Relaxed structures from a DFT study of these cases:
- the reaction Ni(C2H5)* + Cl* + C2H6(g) → Ni(C2H5)2* + HCl(g) at a top Ni atom (originally bonded to 5 Cl) on NiCl2(10-14)
- the reaction Ni(C2H5)2* → Ni vacancy + Ni(C2H5)2(g) at a top Ni atom (originally bonded to 5 Cl) on NiCl2(10-14)
- the reaction Ni* + 2 Cl* → Ni vacancy + NiCl2(g) at a top Ni atom (originally bonded to 5 Cl) on NiCl2(10-14)
- the reaction Ni* + 2 Cl* + 2 C2H6(g) → Ni vacancy + Ni(C2H5)2(g) + 2 HCl(g) at a top Ni atom (originally bonded to 5 Cl) on NiCl2(10-14)
- the etch reaction NiCl2(s) + 2 C2H6(g) → Ni(C2H5)2(g) + 2 HCl(g) of bulk NiCl2 (R-3m)
- a top Ni atom (originally bonded to 5 Cl) carrying 1 C2H5 (the surface has 1 Cl fewer) on NiCl2(10-14)
- a top Ni atom (originally bonded to 5 Cl) carrying 2 C2H5 (the surface has 2 Cl fewer) on NiCl2(10-14)

They can include metastable forms and reference structures, such as a clean host or a free molecule. Learned potentials proposed many of the starting structures, and made any amorphous part.

A slab (4 C, 46 Cl, 10 H and 24 Ni atoms, net moment 47.7 μB), relaxed in r2SCAN+rVV10 with the first 18 atoms held:
84
Lattice="12.4831 0 0 -4.6805 11.5724 0 0 0 27.5" pbc="T T F"
Cl 9.55 1.821 6
Cl 6.689 3.749 6
Cl 3.828 5.678 6
Cl 0.968 7.607 6
Cl -1.893 9.536 6
Cl 7.73 11.464 6
Cl 4.924 1.132 6.312
Cl 2.064 3.06 6.312
Cl -0.797 4.989 6.312
Cl 8.825 6.918 6.312
Cl 5.965 8.847 6.312
Cl 3.104 10.775 6.312
Ni 7.295 1.563 6.384
Ni 4.435 3.492 6.384
Ni 1.574 5.42 6.384
Ni -1.287 7.349 6.384
Ni 8.336 9.278 6.384
Ni 5.475 11.207 6.384
Ni 4.875 1.051 8.709
Cl 7.235 1.457 8.702
Ni 2.009 2.978 8.71
Cl 4.372 3.388 8.695
Ni -0.866 4.902 8.728
Cl 1.496 5.316 8.698
Ni 8.76 6.82 8.735
Cl -1.37 7.242 8.702
Cl 3.552 8.363 8.741
Ni 5.906 8.755 8.722
Cl 8.26 9.167 8.706
Cl 0.699 10.292 8.749
Ni 3.051 10.692 8.714
Cl 5.406 11.101 8.705
Cl 2.526 0.647 8.753
Cl -0.347 2.575 8.771
Cl 9.274 4.49 8.791
Cl 6.414 6.427 8.766
Ni 2.506 0.606 11.141
Cl 4.85 0.984 11.096
Cl 2.003 2.931 11.084
Cl -0.905 4.854 11.117
Cl 3.989 5.941 11.135
Cl 8.705 6.758 11.13
Cl 1.122 7.885 11.135
Ni 3.49 8.27 11.119
Cl 5.839 8.689 11.115
Ni 0.649 10.222 11.133
Cl 3.002 10.615 11.115
Cl 0.154 0.198 11.201
Ni -0.351 2.544 11.16
Cl 6.877 4.005 11.199
Ni 9.222 4.425 11.203
Ni 6.356 6.337 11.166
Cl -1.71 9.832 11.179
Cl 9.779 2.088 11.307
H 6.123 11.479 13.341
Ni 0.209 0.202 13.533
Cl -0.241 2.544 13.542
Ni 6.733 3.877 13.544
Ni 3.877 5.829 13.454
Ni 1.026 7.757 13.451
Cl 3.386 8.159 13.52
Ni -1.769 9.745 13.499
Cl 2.539 0.544 13.564
H 6.268 1.39 13.595
H 7.994 1.572 13.577
Cl 9.16 4.378 13.618
Cl 6.239 6.301 13.553
Cl 0.61 10.131 13.554
Ni 9.857 2.143 13.672
Cl 1.602 5.58 13.827
Cl 4.414 3.677 13.873
Cl -1.225 7.549 13.869
C 7.065 1.998 14.034
Cl 8.454 9.579 13.964
H 3.848 10.795 14.24
C 10.382 0.34 14.287
C 4.735 10.899 14.867
H 11.181 0.53 15.03
H 5.187 9.908 14.97
C 7.085 1.889 15.549
H 7.13 0.849 15.891
H 4.406 11.216 15.858
H 6.177 2.322 15.978
H 7.937 2.414 15.994

A slab (4 C, 46 Cl, 10 H and 24 Ni atoms, net moment 46 μB), relaxed in r2SCAN+rVV10 with the first 18 atoms held:
84
Lattice="12.4831 0 0 -4.6805 11.5724 0 0 0 27.5" pbc="T T F"
Cl 9.55 1.821 6
Cl 6.689 3.749 6
Cl 3.828 5.678 6
Cl 0.968 7.607 6
Cl -1.893 9.536 6
Cl 7.73 11.464 6
Cl 4.924 1.132 6.312
Cl 2.064 3.06 6.312
Cl -0.797 4.989 6.312
Cl 8.825 6.918 6.312
Cl 5.965 8.847 6.312
Cl 3.104 10.775 6.312
Ni 7.295 1.563 6.384
Ni 4.435 3.492 6.384
Ni 1.574 5.42 6.384
Ni -1.287 7.349 6.384
Ni 8.336 9.278 6.384
Ni 5.475 11.207 6.384
Ni 4.872 1.049 8.712
Cl 7.228 1.457 8.7
Ni 1.994 2.973 8.738
Cl 4.361 3.386 8.704
Ni -0.852 4.898 8.741
Cl 1.504 5.311 8.704
Ni 8.772 6.837 8.718
Cl -1.352 7.243 8.701
Cl 3.559 8.346 8.74
Ni 5.91 8.767 8.71
Cl 8.267 9.185 8.697
Cl 0.688 10.283 8.741
Ni 3.044 10.682 8.691
Cl 5.4 11.109 8.699
Cl 2.521 0.648 8.77
Cl -0.358 2.573 8.822
Cl 9.287 4.503 8.781
Cl 6.424 6.44 8.773
Cl 4.857 0.979 11.102
Cl 1.967 2.912 11.136
Cl -0.875 4.849 11.143
Cl 8.739 6.824 11.095
Ni 3.515 8.279 11.123
Cl 5.851 8.741 11.094
Ni 0.656 10.213 11.126
Cl 2.996 10.604 11.061
Cl 0.147 0.172 11.203
Ni 2.504 0.6 11.154
Cl 6.904 4.069 11.245
Ni 9.253 4.484 11.168
Cl 4.045 5.959 11.204
Ni 6.398 6.403 11.178
Cl 1.158 7.869 11.169
Cl -1.691 9.821 11.197
Ni -0.411 2.51 11.252
Cl 9.709 2.148 11.385
H 8.427 0.222 13.176
H 6.113 11.193 13.17
Ni 0.24 0.122 13.53
Cl 9.202 4.596 13.541
Ni 4.022 5.882 13.523
Ni 1.119 7.767 13.489
Cl 3.445 8.248 13.546
Ni -1.691 9.74 13.519
Cl 2.555 0.544 13.572
Ni 6.945 4.206 13.553
Cl 6.31 6.531 13.592
Cl 0.66 10.154 13.55
Cl -0.423 2.321 13.663
Ni 9.419 2.302 13.809
Cl 1.765 5.589 13.905
Cl -1.122 7.545 13.919
Cl 4.767 3.729 13.974
Cl 8.541 9.527 13.986
C 9.019 0.447 14.066
C 5.572 11.145 14.135
H 5.344 10.082 14.264
H 8.393 0.286 14.944
H 6.216 11.427 14.979
C 9.231 2.493 15.71
H 7.475 3.791 15.659
H 7.096 2.063 15.827
H 9.927 3.312 15.914
C 7.812 2.839 16.105
H 9.579 1.6 16.23
H 7.722 2.995 17.187

A slab (4 C, 46 Cl, 10 H and 24 Ni atoms, net moment 46 μB), relaxed in r2SCAN+rVV10 with the first 18 atoms held:
84
Lattice="12.4831 0 0 -4.6805 11.5724 0 0 0 27.5" pbc="T T F"
Cl 9.55 1.821 6
Cl 6.689 3.749 6
Cl 3.828 5.678 6
Cl 0.968 7.607 6
Cl -1.893 9.536 6
Cl 7.73 11.464 6
Cl 4.924 1.132 6.312
Cl 2.064 3.06 6.312
Cl -0.797 4.989 6.312
Cl 8.825 6.918 6.312
Cl 5.965 8.847 6.312
Cl 3.104 10.775 6.312
Ni 7.295 1.563 6.384
Ni 4.435 3.492 6.384
Ni 1.574 5.42 6.384
Ni -1.287 7.349 6.384
Ni 8.336 9.278 6.384
Ni 5.475 11.207 6.384
Ni 4.875 1.048 8.706
Cl 7.234 1.457 8.702
Ni 2.004 2.973 8.722
Cl 4.369 3.388 8.699
Ni -0.857 4.903 8.744
Cl 1.501 5.311 8.704
Ni 8.765 6.83 8.727
Cl -1.361 7.241 8.704
Cl 3.553 8.35 8.738
Ni 5.906 8.769 8.708
Cl 8.267 9.176 8.699
Cl 0.688 10.283 8.733
Ni 3.044 10.684 8.695
Cl 5.401 11.109 8.702
Cl 2.522 0.649 8.756
Cl -0.36 2.582 8.808
Cl 9.285 4.496 8.812
Cl 6.417 6.441 8.765
Cl 4.865 0.971 11.091
Cl 1.998 2.916 11.107
Cl 8.719 6.8 11.118
Cl 1.141 7.864 11.146
Ni 3.498 8.286 11.119
Cl 5.842 8.739 11.092
Ni 0.64 10.202 11.112
Cl 2.991 10.604 11.072
Cl 0.131 0.185 11.191
Ni 2.506 0.591 11.15
Ni -0.365 2.524 11.212
Cl 6.878 4.056 11.208
Ni 9.235 4.466 11.215
Cl -0.888 4.857 11.161
Cl 4.023 5.963 11.203
Ni 6.373 6.411 11.165
Cl -1.716 9.818 11.174
Cl 9.762 2.158 11.468
H 7.675 0.846 13.219
H 5.357 11.544 13.396
Ni 0.372 0.186 13.493
Ni 6.784 4.297 13.499
Ni 3.949 5.928 13.527
Ni 1.053 7.753 13.471
Cl 3.413 8.257 13.544
Ni -1.749 9.714 13.5
Cl 0.593 10.101 13.533
Cl 2.656 0.537 13.577
Cl -0.205 2.39 13.61
Cl 9.059 4.529 13.637
Cl 6.268 6.554 13.596
Ni 9.931 2.326 13.948
Cl 1.708 5.595 13.917
Cl -1.2 7.512 13.891
Cl 4.674 3.771 14.014
Cl 8.468 9.6 14.002
C 8.051 0.425 14.155
C 9.56 0.479 14.247
H 3.028 10.959 14.183
H 7.562 0.938 14.985
H 9.939 0.064 15.181
H 10.589 3.546 15.816
C 10.119 2.557 15.854
H 10.843 1.838 16.238
H 8.066 3.19 16.207
C 8.845 2.567 16.66
H 8.438 1.565 16.803
H 9.034 2.98 17.657

A slab (4 C, 46 Cl, 10 H and 24 Ni atoms, net moment 46 μB), relaxed in r2SCAN+rVV10 with the first 18 atoms held:
84
Lattice="12.4831 0 0 -4.6805 11.5724 0 0 0 27.5" pbc="T T F"
Cl 9.55 1.821 6
Cl 6.689 3.749 6
Cl 3.828 5.678 6
Cl 0.968 7.607 6
Cl -1.893 9.536 6
Cl 7.73 11.464 6
Cl 4.924 1.132 6.312
Cl 2.064 3.06 6.312
Cl -0.797 4.989 6.312
Cl 8.825 6.918 6.312
Cl 5.965 8.847 6.312
Cl 3.104 10.775 6.312
Ni 7.295 1.563 6.384
Ni 4.435 3.492 6.384
Ni 1.574 5.42 6.384
Ni -1.287 7.349 6.384
Ni 8.336 9.278 6.384
Ni 5.475 11.207 6.384
Ni 4.875 1.048 8.709
Cl 7.231 1.456 8.7
Ni 1.99 2.974 8.74
Cl 4.362 3.382 8.701
Ni -0.85 4.902 8.747
Cl 1.508 5.309 8.701
Ni 8.772 6.843 8.719
Cl -1.35 7.249 8.698
Cl 3.56 8.342 8.733
Ni 5.909 8.766 8.714
Cl 8.262 9.192 8.695
Cl 0.686 10.282 8.738
Ni 3.045 10.678 8.69
Cl 5.402 11.108 8.701
Cl 2.515 0.648 8.772
Cl 9.29 4.512 8.799
Cl 6.424 6.442 8.771
Cl -0.367 2.576 8.858
Ni 2.523 0.615 11.148
Cl 4.87 0.979 11.096
Cl 1.985 2.919 11.131
Cl -0.852 4.881 11.144
Cl 8.734 6.861 11.089
Ni 3.51 8.267 11.12
Cl 5.848 8.732 11.104
Ni 0.661 10.21 11.121
Cl 3.003 10.589 11.054
Ni 9.273 4.525 11.192
Cl 4.037 5.951 11.178
Ni 6.394 6.407 11.174
Cl 1.146 7.866 11.162
Cl -1.697 9.832 11.205
Cl 0.149 0.192 11.262
Ni -0.408 2.549 11.305
Cl 6.916 4.102 11.255
Cl 9.701 2.196 11.483
H 5.622 11.538 12.962
H 7.825 0.299 13.222
Cl 9.28 4.701 13.532
Ni 4 5.821 13.492
Ni 1.111 7.751 13.481
Cl 3.44 8.205 13.542
Ni -1.693 9.756 13.523
Cl 0.662 10.141 13.545
Ni 0.326 0.224 13.55
Cl 2.624 0.556 13.578
Ni 6.994 4.092 13.591
Cl 6.293 6.439 13.587
Cl -0.281 2.378 13.69
Ni 8.783 2.461 13.735
Cl 4.719 3.662 13.895
Cl 1.732 5.568 13.879
Cl -1.144 7.566 13.923
C 5.149 11.428 13.945
C 8.501 0.602 14.023
Cl 8.498 9.627 14.019
H 4.998 10.355 14.105
H 10.522 0.194 14.728
H 8.016 0.393 14.977
C 7.836 2.823 15.362
H 7.346 3.843 15.406
H 7.038 2.112 15.571
H 9.678 3.569 16.264
C 8.887 2.845 16.466
H 9.35 1.86 16.566
H 8.442 3.099 17.434

A slab (4 C, 46 Cl, 10 H and 24 Ni atoms, net moment 46 μB), relaxed in r2SCAN+rVV10 with the first 18 atoms held:
84
Lattice="12.4831 0 0 -4.6805 11.5724 0 0 0 27.5" pbc="T T F"
Cl 9.55 1.821 6
Cl 6.689 3.749 6
Cl 3.828 5.678 6
Cl 0.968 7.607 6
Cl -1.893 9.536 6
Cl 7.73 11.464 6
Cl 4.924 1.132 6.312
Cl 2.064 3.06 6.312
Cl -0.797 4.989 6.312
Cl 8.825 6.918 6.312
Cl 5.965 8.847 6.312
Cl 3.104 10.775 6.312
Ni 7.295 1.563 6.384
Ni 4.435 3.492 6.384
Ni 1.574 5.42 6.384
Ni -1.287 7.349 6.384
Ni 8.336 9.278 6.384
Ni 5.475 11.207 6.384
Ni 4.873 1.051 8.715
Cl 7.234 1.459 8.702
Ni 2.018 2.986 8.715
Cl 4.388 3.395 8.694
Ni -0.863 4.908 8.746
Cl 1.502 5.325 8.699
Ni 8.769 6.813 8.744
Cl -1.37 7.244 8.703
Cl 3.553 8.346 8.735
Ni 5.903 8.767 8.707
Cl 8.258 9.163 8.704
Cl 0.683 10.289 8.736
Ni 3.039 10.684 8.695
Cl 5.4 11.106 8.7
Cl 2.527 0.661 8.764
Cl -0.339 2.593 8.784
Cl 6.417 6.425 8.774
Cl 9.28 4.482 8.852
Cl 4.861 0.982 11.104
Cl 2.05 2.957 11.081
Cl -0.894 4.897 11.143
Ni 6.371 6.422 11.146
Cl 8.712 6.763 11.149
Ni 3.49 8.299 11.118
Cl 5.841 8.732 11.094
Ni 0.63 10.219 11.123
Cl 2.983 10.605 11.061
Cl 0.168 0.237 11.237
Ni 2.5 0.617 11.171
Ni -0.317 2.58 11.173
Cl 4.014 5.971 11.205
Cl 1.133 7.877 11.162
Cl -1.718 9.835 11.17
Cl 6.854 4.052 11.264
Ni 9.258 4.404 11.295
Cl 9.85 2.102 11.425
H 8.28 0.656 13.057
Cl -0.151 2.654 13.505
Ni 6.779 4.279 13.543
Ni 3.921 5.96 13.523
Ni 1.03 7.812 13.48
Cl 3.414 8.274 13.549
Ni -1.834 9.762 13.486
Cl 0.593 10.147 13.542
Ni 0.096 0.294 13.57
Cl 2.55 0.533 13.583
Cl 6.271 6.516 13.58
Ni 10.428 1.379 13.726
Cl 8.997 4.322 13.712
Cl 1.69 5.647 13.923
Cl -1.226 7.569 13.876
Cl 8.375 9.594 13.858
C 8.815 0.403 13.976
Cl 4.648 3.79 14.026
H 4.339 10.903 13.976
H 7.005 0.399 15.144
C 8.013 0.827 15.191
H 7.894 1.915 15.248
H 12.196 0.351 15.362
C 11.107 0.666 15.372
H 5.902 11.332 15.672
H 8.459 0.497 16.131
H -0.789 2.598 16.19
C 11.031 1.765 16.426
H 10.018 2.163 16.51
H 11.314 1.379 17.411

A slab (4 C, 46 Cl, 10 H and 24 Ni atoms, net moment 46 μB), relaxed in r2SCAN+rVV10 with the first 18 atoms held:
84
Lattice="12.4831 0 0 -4.6805 11.5724 0 0 0 27.5" pbc="T T F"
Cl 9.55 1.821 6
Cl 6.689 3.749 6
Cl 3.828 5.678 6
Cl 0.968 7.607 6
Cl -1.893 9.536 6
Cl 7.73 11.464 6
Cl 4.924 1.132 6.312
Cl 2.064 3.06 6.312
Cl -0.797 4.989 6.312
Cl 8.825 6.918 6.312
Cl 5.965 8.847 6.312
Cl 3.104 10.775 6.312
Ni 7.295 1.563 6.384
Ni 4.435 3.492 6.384
Ni 1.574 5.42 6.384
Ni -1.287 7.349 6.384
Ni 8.336 9.278 6.384
Ni 5.475 11.207 6.384
Ni 4.875 1.048 8.708
Cl 7.229 1.46 8.7
Ni 1.983 2.966 8.747
Cl 4.355 3.38 8.705
Ni -0.853 4.892 8.749
Cl 1.506 5.299 8.704
Ni 8.774 6.844 8.717
Cl -1.345 7.244 8.699
Cl 3.561 8.348 8.73
Ni 5.91 8.77 8.711
Cl 8.265 9.195 8.693
Cl 0.69 10.283 8.735
Ni 3.047 10.683 8.694
Cl 5.402 11.113 8.699
Cl 2.515 0.644 8.772
Cl 9.287 4.512 8.794
Cl 6.424 6.448 8.767
Cl -0.372 2.562 8.861
Ni 2.53 0.603 11.145
Cl 4.871 0.981 11.094
Cl -0.851 4.859 11.145
Cl 8.738 6.871 11.08
Ni 3.519 8.278 11.117
Cl 5.85 8.746 11.096
Ni 0.675 10.209 11.115
Cl 3.008 10.602 11.06
Cl 1.958 2.897 11.151
Ni 9.27 4.524 11.189
Cl 4.045 5.96 11.179
Ni 6.399 6.423 11.17
Cl 1.163 7.864 11.159
Cl -1.68 9.823 11.202
Cl 0.152 0.155 11.268
Ni -0.442 2.512 11.311
Cl 6.916 4.119 11.267
Cl 9.676 2.195 11.47
H 7.413 0.578 13.296
Ni 0.412 0.177 13.545
H 9.155 0.296 13.503
Cl 9.305 4.737 13.517
Ni 4.016 5.846 13.493
Ni 1.139 7.752 13.479
Cl 3.466 8.226 13.536
Ni -1.652 9.731 13.519
Cl 0.679 10.131 13.539
Cl 2.67 0.547 13.581
Ni 6.996 4.162 13.61
Cl 6.305 6.484 13.583
Cl -0.386 2.24 13.723
Ni 8.711 2.532 13.802
Cl 4.729 3.695 13.913
Cl 1.752 5.574 13.882
Cl -1.11 7.547 13.923
C 8.253 0.705 13.985
Cl 8.551 9.591 14.028
H 3.344 10.507 15.177
C 7.998 0.021 15.308
C 7.844 3.009 15.44
H 7.302 4.004 15.424
H 7.018 0.261 15.723
H 7.091 2.292 15.752
H 8.753 0.265 16.059
H 9.637 3.986 16.207
C 8.947 3.186 16.477
H 9.528 2.268 16.587
H 8.524 3.424 17.459

A slab (4 C, 46 Cl, 10 H and 24 Ni atoms, net moment 46 μB), relaxed in r2SCAN+rVV10 with the first 18 atoms held:
84
Lattice="12.4831 0 0 -4.6805 11.5724 0 0 0 27.5" pbc="T T F"
Cl 9.55 1.821 6
Cl 6.689 3.749 6
Cl 3.828 5.678 6
Cl 0.968 7.607 6
Cl -1.893 9.536 6
Cl 7.73 11.464 6
Cl 4.924 1.132 6.312
Cl 2.064 3.06 6.312
Cl -0.797 4.989 6.312
Cl 8.825 6.918 6.312
Cl 5.965 8.847 6.312
Cl 3.104 10.775 6.312
Ni 7.295 1.563 6.384
Ni 4.435 3.492 6.384
Ni 1.574 5.42 6.384
Ni -1.287 7.349 6.384
Ni 8.336 9.278 6.384
Ni 5.475 11.207 6.384
Ni 4.875 1.049 8.707
Cl 7.232 1.455 8.701
Ni 1.993 2.976 8.736
Cl 4.366 3.384 8.701
Ni -0.849 4.905 8.741
Cl 1.512 5.312 8.7
Ni 8.773 6.846 8.717
Cl -1.347 7.253 8.698
Cl 3.557 8.346 8.732
Ni 5.909 8.769 8.712
Cl 8.264 9.195 8.695
Cl 0.685 10.283 8.739
Ni 3.045 10.68 8.689
Cl 5.403 11.109 8.701
Cl 2.517 0.648 8.768
Cl 9.289 4.514 8.797
Cl 6.421 6.446 8.77
Cl -0.365 2.576 8.853
Ni 2.523 0.613 11.145
Cl 4.867 0.98 11.095
Cl 1.988 2.919 11.125
Cl -0.849 4.88 11.134
Cl 8.733 6.863 11.085
Ni 3.508 8.265 11.119
Cl 5.842 8.732 11.102
Ni 0.661 10.209 11.12
Cl 3.002 10.589 11.054
Cl 6.913 4.1 11.249
Ni 9.272 4.526 11.185
Cl 4.032 5.949 11.174
Ni 6.391 6.406 11.171
Cl 1.148 7.865 11.16
Cl -1.696 9.831 11.203
Cl 0.151 0.19 11.257
Ni -0.407 2.549 11.298
Cl 9.702 2.194 11.476
H 5.613 11.528 12.954
H 7.821 0.3 13.217
Ni 0.329 0.226 13.547
Cl 9.282 4.701 13.52
Ni 4 5.823 13.492
Ni 1.109 7.749 13.479
Cl 3.438 8.201 13.541
Ni -1.695 9.755 13.522
Cl 0.661 10.14 13.543
Cl 2.624 0.555 13.576
Ni 6.992 4.086 13.582
Cl 6.292 6.438 13.581
Cl -0.28 2.378 13.682
Ni 8.783 2.462 13.727
Cl 4.715 3.664 13.89
Cl 1.733 5.565 13.877
Cl -1.147 7.565 13.919
C 5.145 11.429 13.94
C 8.498 0.604 14.017
Cl 8.497 9.629 14.019
H 4.995 10.358 14.112
H 10.521 0.203 14.716
H 8.013 0.398 14.971
C 7.836 2.825 15.354
H 7.35 3.847 15.398
H 7.035 2.117 15.563
H 9.679 3.563 16.259
C 8.887 2.841 16.459
H 9.348 1.855 16.554
H 8.442 3.091 17.427

A molecule (4 C, 10 H and 1 Ni atoms), relaxed in r2SCAN+rVV10:
15
pbc="F F F"
Ni 0.04 -0.163 -0.162
C 1.17 0.267 1.248
C 1.873 -0.817 0.503
H 0.805 0.015 2.24
H 1.621 1.255 1.206
H 1.256 -1.211 -0.451
H 2.001 -1.753 1.047
H 2.805 -0.525 0.021
C -1.468 0.917 -0.06
C -1.683 0.061 -1.262
H -1.302 1.976 -0.243
H -2.122 0.736 0.788
H -1.7 0.588 -2.215
H -2.517 -0.637 -1.197
H -0.78 -0.708 -1.462

A molecule (4 C, 10 H and 1 Ni atoms, net moment 2 μB), relaxed in r2SCAN+rVV10:
15
pbc="F F F"
Ni -0.535 0.068 1.237
C -1.679 -0.916 0.035
C -0.914 -1.834 -0.907
H -2.271 -0.178 -0.521
H -2.375 -1.484 0.668
H -0.338 -2.585 -0.361
H -0.209 -1.275 -1.527
H -1.58 -2.376 -1.589
C 1.171 0.963 1.149
C 1.35 1.794 -0.113
H 1.945 0.191 1.23
H 1.238 1.588 2.051
H 0.588 2.572 -0.197
H 1.283 1.176 -1.011
H 2.324 2.297 -0.143
